Relaxed structures: Au3In2 with Ni on 1 of 12 Au sites

The cell and atoms relaxed within their starting symmetry. The learned potential PET-MAD chose the sites of any additives.

The crystal (Au11In8Ni), relaxed in r2SCAN:
{"group": "Cm", "cell": {"a": 11.297, "b": 9.126, "c": 9.772, "beta": 124.93}, "sites": [["Au", "2a", 0.0137, 0, 0.0357], ["Au", "2a", 0.0625, 0.5, 0.3083], ["Au", "2a", 0.0898, 0, 0.3728], ["Au", "2a", 0.4449, 0.5, 0.709], ["Au", "2a", 0.4865, 0, 0.9681], ["Au", "4b", 0.18, 0.2643, 0.1606], ["Au", "4b", 0.2674, 0.2555, 0.5012], ["Au", "4b", 0.3172, 0.271, 0.8244], ["In", "2a", 0.1361, 0.5, 0.6318], ["In", "2a", 0.1855, 0, 0.7001], ["In", "2a", 0.3226, 0, 0.3296], ["In", "2a", 0.3448, 0.5, 0.3672], ["In", "4b", 0.0692, 0.2789, 0.8193], ["In", "4b", 0.4225, 0.262, 0.1626], ["Ni", "2a", 0.3997, 0, 0.6409]]}
